Relaxed point defects in AlTaO4 (C2/m)

Each is one defect in a periodic cell, named by the atoms that it adds and removes. Nearby atoms may have rearranged, and its site needn't be the most stable one. Unless it was free, the lattice is the bulk crystal's, which may come from another functional.

One interstitial Mg atom (Al16MgO64Ta16), loosely relaxed in r2SCAN:
97
Lattice="1.9632 7.5566 -6.1511 1.9632 -7.5566 -6.1511 -10.1684 0 -6.1535" pbc="T T T"
Al -4.377 -0.033 -16.492
O -6.225 0.003 -16.222
O -4.312 -0.004 -14.507
Al -3.953 -1.913 -14.312
Al -3.966 1.88 -14.309
O -5.92 1.897 -14.173
O -5.919 -1.892 -14.137
O 0.183 0.023 -14.017
Ta -6.429 3.777 -13.975
Ta -6.416 -3.78 -13.939
Ta -6.375 -0.002 -13.946
O -3.787 -1.884 -12.496
O 2.319 0.021 -12.455
O -3.858 1.873 -12.509
O -0.491 -1.914 -12.16
O -6.716 3.777 -12.196
O -6.557 -3.78 -12.138
O -6.531 0.002 -12.15
O -0.581 2.082 -12.128
Mg -1.644 3.776 -11.552
Ta -3.947 -5.706 -10.695
Ta -3.947 -1.854 -10.695
Ta 2.161 -0.014 -10.651
Ta -3.923 2.045 -10.7
Ta -3.922 5.508 -10.7
O -4.435 -3.78 -10.486
O 1.62 -1.888 -10.497
O -4.398 0.017 -10.473
O 1.596 1.882 -10.499
O -4.758 3.777 -10.53
Al -0.339 -1.892 -10.355
Al -6.525 3.777 -10.372
Al -6.369 -3.78 -10.338
Al -6.34 0.03 -10.341
Al -0.297 1.773 -10.279
O -6.01 -5.681 -10.117
O -8.226 -3.78 -10.106
O 0.023 -3.78 -10.114
O -6.01 -1.879 -10.117
O -8.189 -0.007 -10.071
O 0.054 -0.034 -10.109
O -6.066 1.876 -10.108
O -0.05 3.776 -10.131
O -6.066 5.678 -10.108
O -2.15 -5.686 -10.031
O -2.15 -1.874 -10.031
O -2.091 1.731 -9.992
O -8.281 3.777 -10.048
O -2.091 5.823 -9.993
O 1.945 3.776 -8.47
O -4.087 -5.658 -8.38
O -0.209 -5.665 -8.359
O -6.294 -3.78 -8.379
O 1.955 -3.78 -8.404
O -4.087 -1.902 -8.381
O -0.209 -1.896 -8.358
O -6.275 0.001 -8.356
O 1.994 -0.009 -8.416
O -4.085 1.969 -8.431
O -4.085 5.584 -8.431
O -0.181 1.863 -8.34
O -6.334 3.777 -8.346
O -0.181 5.689 -8.34
Al -5.929 -1.883 -8.157
Al -5.916 1.91 -8.162
Al 0.154 -3.781 -8.141
Al 0.187 -0.025 -8.098
Al 0.144 3.776 -8.13
O -1.802 -3.781 -8.01
O -7.883 -1.9 -8.021
O -7.883 1.889 -7.987
O -1.773 3.776 -8.018
O -1.78 -0.028 -7.867
Ta -2.294 -5.676 -7.835
Ta -2.294 -1.885 -7.835
Ta -8.339 0 -7.796
Ta -2.3 1.889 -7.828
Ta -2.3 5.664 -7.828
O -5.821 -1.875 -6.357
O 0.273 -3.78 -6.33
O 0.356 -0.025 -6.304
O -5.75 1.882 -6.346
O 0.301 3.777 -6.331
O -2.545 -2.088 -5.977
O -8.494 -0.006 -5.999
O -2.454 1.91 -6.01
Ta 0.155 -3.78 -4.526
Ta 0.198 0.009 -4.501
Ta 0.121 3.776 -4.53
O -0.368 -1.886 -4.349
O -6.361 -0.02 -4.324
O -0.343 1.884 -4.346
Al -2.302 1.888 -4.204
Al -2.26 -1.776 -4.128
O -1.909 0.03 -3.958
O 0.031 0.004 -2.265
Al -1.776 0.021 -1.947

One interstitial Mg atom (Al16MgO64Ta16, charge +1, atomic moments summing to 0.6 μB), loosely relaxed in r2SCAN:
97
Lattice="1.9632 7.5566 -6.1511 1.9632 -7.5566 -6.1511 -10.1684 0 -6.1535" pbc="T T T"
Al -4.412 -0.011 -16.491
O -6.239 0.006 -16.22
O -4.314 0.003 -14.507
Al -3.955 -1.901 -14.3
Al -3.965 1.888 -14.306
O -5.909 1.895 -14.156
O -5.907 -1.889 -14.14
O 0.165 0.011 -14.061
Ta -6.423 3.778 -13.965
Ta -6.407 -3.779 -13.946
Ta -6.388 -0.002 -13.948
O -3.783 -1.888 -12.489
O 2.291 0.013 -12.46
O -3.807 1.927 -12.497
O -6.636 3.777 -12.174
O -6.549 -3.78 -12.144
O -0.5 -1.912 -12.149
O -6.534 0.002 -12.148
O -0.587 2.087 -12.137
Mg -1.6 3.773 -11.56
Ta -3.951 -5.681 -10.693
Ta -3.951 -1.878 -10.693
Ta 2.148 -0.016 -10.656
Ta -3.965 1.954 -10.681
Ta -3.965 5.601 -10.681
O -4.435 -3.78 -10.489
O 1.615 -1.89 -10.491
O -4.414 0.012 -10.491
O 1.593 1.882 -10.5
O -4.634 3.778 -10.474
Al -6.467 3.777 -10.355
Al -6.387 -3.779 -10.344
Al -0.335 -1.901 -10.345
Al -6.375 0.008 -10.34
Al -0.29 1.785 -10.283
O -6.013 -5.676 -10.121
O -8.226 -3.78 -10.097
O 0.027 -3.781 -10.107
O -6.013 -1.883 -10.121
O -8.202 -0.009 -10.069
O 0.034 -0.027 -10.114
O -6.05 1.873 -10.113
O -8.25 3.777 -10.057
O -0.042 3.776 -10.136
O -6.05 5.682 -10.113
O -2.155 -5.681 -10.036
O -2.155 -1.88 -10.035
O -2.112 1.886 -10.047
O -2.113 5.668 -10.047
O 1.949 3.776 -8.455
O -4.088 -5.659 -8.396
O -0.216 -5.669 -8.357
O -6.293 -3.779 -8.383
O 1.966 -3.781 -8.406
O -4.088 -1.9 -8.396
O -0.216 -1.893 -8.357
O -6.277 -0.005 -8.357
O 1.984 -0.005 -8.416
O -4.085 1.916 -8.425
O -6.309 3.777 -8.354
O -4.085 5.638 -8.425
O -0.201 1.867 -8.35
O -0.201 5.684 -8.35
Al -5.928 -1.89 -8.155
Al 0.16 -3.781 -8.138
Al 0.179 -0.021 -8.104
Al -5.918 1.899 -8.149
Al 0.146 3.776 -8.121
O -1.811 -3.781 -8.012
O -7.872 -1.897 -8.005
O -7.87 1.887 -7.989
O -1.781 3.776 -7.991
O -1.798 -0.016 -7.91
Ta -2.294 -5.678 -7.845
Ta -2.294 -1.884 -7.845
Ta -8.351 0 -7.797
Ta -2.303 1.895 -7.802
Ta -2.303 5.658 -7.802
O 0.276 -3.781 -6.33
O -5.772 -1.927 -6.345
O 0.328 -0.018 -6.309
O -5.746 1.887 -6.339
O 0.306 3.776 -6.324
O -2.552 -2.094 -5.987
O -8.498 -0.005 -5.998
O -2.463 1.906 -5.998
Ta 0.159 -3.781 -4.526
Ta 0.185 0.01 -4.505
Ta 0.143 3.776 -4.522
O -0.371 -1.887 -4.35
O -6.378 -0.015 -4.341
O -0.348 1.885 -4.34
Al -2.298 1.896 -4.194
Al -2.254 -1.791 -4.132
O -1.93 0.022 -3.963
O 0.021 0 -2.265
Al -1.784 0.016 -1.953

One interstitial Mg atom (Al32MgO128Ta32, charge +2), loosely relaxed in r2SCAN:
193
Lattice="12.1316 7.5566 0.0024 -12.1316 7.5566 -0.0024 8.2052 0 12.3046" pbc="T T T"
O 1.662 3.779 0.165
O -4.417 5.689 0.155
O 7.71 5.676 0.17
O -10.476 7.552 0.159
O 1.656 7.562 0.162
O -4.422 9.438 0.168
O 7.715 9.425 0.157
O 1.647 11.335 0.151
Ta -1.802 3.778 1.634
Ta -7.88 5.669 1.618
Ta 4.261 5.668 1.639
Ta -1.806 7.559 1.643
Ta 10.325 7.554 1.645
Ta -7.871 9.446 1.636
Ta 4.252 9.445 1.62
Ta -1.809 11.335 1.646
O 3.764 3.779 1.828
O -2.308 5.669 1.824
O 9.816 5.666 1.83
O -8.371 7.553 1.824
O 3.761 7.561 1.826
O -2.315 9.447 1.828
O 9.823 9.444 1.826
O 3.76 11.335 1.816
Al 1.81 3.778 1.974
Al -4.254 5.671 1.961
Al 7.87 5.668 1.987
Al -10.324 7.555 1.972
Al 1.808 7.558 1.974
Al -4.262 9.444 1.984
Al 7.878 9.442 1.963
Al 1.803 11.335 1.965
O 2.181 1.884 2.2
O -3.892 3.778 2.19
O -0.012 3.778 2.239
O 2.181 5.673 2.2
O 12.118 7.546 2.249
O -3.894 7.557 2.21
O -0.013 7.567 2.247
O 8.238 7.556 2.212
O 2.183 9.448 2.194
O -3.896 11.335 2.206
O 2.183 13.222 2.194
O -6.083 5.673 2.259
O 6.05 5.686 2.257
O -6.081 9.427 2.255
O 6.049 9.439 2.261
O -0.016 11.335 2.25
O 4.115 1.886 3.906
O -1.948 3.778 3.898
O 1.926 3.778 3.944
O -4.142 5.667 3.944
O 4.115 5.67 3.906
O -1.947 7.561 3.906
O 10.185 7.552 3.908
O 7.99 9.446 3.946
O 4.123 9.46 3.905
O -1.951 11.335 3.907
O 1.931 11.335 3.937
O 4.123 13.21 3.904
O 7.983 5.672 3.958
O 14.066 7.545 3.962
O 1.934 7.568 3.959
O -4.148 9.441 3.955
Al 2.293 1.889 4.169
Al 8.359 3.778 4.18
Al 2.293 5.668 4.169
Al -3.762 7.561 4.176
Al 8.37 7.551 4.179
Al 2.293 9.456 4.171
Al 8.371 11.335 4.155
Al 2.293 13.214 4.172
O 0.345 1.885 4.316
O 6.402 3.778 4.321
O 0.345 5.671 4.316
O 0.36 9.449 4.342
O 6.404 11.335 4.275
O 0.361 13.221 4.343
O -5.729 7.541 4.387
O 6.404 7.572 4.39
Ta 5.902 1.899 4.516
Ta -0.153 3.778 4.505
Ta 5.902 5.657 4.516
Ta -0.155 7.556 4.511
Ta 11.977 7.557 4.514
Ta 5.921 9.441 4.46
Ta -0.162 11.335 4.515
Ta 5.92 13.228 4.46
O 2.442 1.894 5.98
O 8.5 3.778 5.989
O 2.442 5.663 5.98
O -3.622 7.548 5.985
O 8.512 7.562 5.988
O 2.514 9.562 6.002
O 8.487 11.335 5.97
O 2.516 13.107 6.002
O 5.755 1.902 6.318
O -0.302 3.779 6.308
O 5.755 5.655 6.318
O -0.295 7.562 6.317
O 11.834 7.555 6.319
O 5.655 9.675 6.315
O -0.306 11.335 6.321
O 5.654 12.994 6.315
Mg 4.606 11.334 6.951
Ta 2.293 1.905 7.779
Ta 8.353 3.778 7.79
Ta 2.293 5.653 7.779
Ta 8.369 7.542 7.788
Ta -3.763 7.571 7.786
Ta 2.233 9.431 7.806
Ta 8.366 11.335 7.773
Ta 2.233 13.24 7.806
O 7.853 1.887 7.982
O 1.79 3.779 7.978
O 7.853 5.67 7.982
O 1.801 7.555 7.958
O 13.932 7.559 7.96
O 7.833 9.444 7.955
O 1.778 11.335 7.992
O 7.832 13.226 7.955
Al 5.898 1.906 8.124
Al -0.162 3.779 8.114
Al 5.898 5.651 8.124
Al -0.171 7.539 8.123
Al 11.961 7.575 8.125
Al -0.184 11.335 8.128
Al 5.956 9.372 8.163
Al 5.955 13.298 8.163
O 0.208 5.666 8.344
O 12.33 5.673 8.349
O 6.254 7.547 8.331
O -5.878 7.566 8.329
O 0.199 9.441 8.347
O 12.34 9.448 8.347
O 4.086 9.656 8.316
O 6.219 11.334 8.324
O 4.087 13.015 8.317
O 4.08 1.897 8.392
O 6.271 3.778 8.356
O 10.141 3.778 8.399
O 4.081 5.66 8.392
O -1.982 7.553 8.387
O 10.149 7.56 8.391
O 10.144 11.335 8.37
O 2.142 5.671 10.047
O 14.289 5.681 10.036
O -3.926 7.552 10.044
O 8.206 7.561 10.046
O 2.157 9.432 10.033
O 14.274 9.442 10.049
O 8.195 11.335 10.02
O 6.015 1.887 10.097
O 8.209 3.778 10.059
O 12.091 3.778 10.095
O 6.015 5.669 10.097
O -0.046 7.555 10.09
O 12.085 7.558 10.093
O 6.013 9.438 10.085
O 12.072 11.335 10.091
O 6.013 13.232 10.084
Al 6.388 3.778 10.331
Al 0.32 5.665 10.316
Al 12.452 5.671 10.337
Al 6.389 7.539 10.336
Al 18.521 7.574 10.339
Al 0.321 9.443 10.335
Al 12.451 9.448 10.318
Al 6.39 11.334 10.346
O 16.557 7.543 10.432
O 4.425 7.57 10.43
O 4.429 3.778 10.474
O -1.635 5.666 10.459
O 10.505 5.668 10.474
O -1.627 9.445 10.471
O 10.496 9.447 10.462
O 4.455 11.335 10.508
Ta 10 3.778 10.667
Ta 3.93 5.667 10.656
Ta 16.069 5.665 10.687
Ta -2.131 7.557 10.662
Ta 10.001 7.556 10.665
Ta 3.937 9.448 10.685
Ta 16.062 9.447 10.659
Ta 9.994 11.335 10.654
O 6.535 3.778 12.135
O 0.473 5.665 12.125
O 12.621 5.67 12.138
O 6.523 7.562 12.139
O 18.656 7.55 12.141
O 0.49 9.443 12.136
O 12.605 9.447 12.127
O 6.552 11.334 12.142
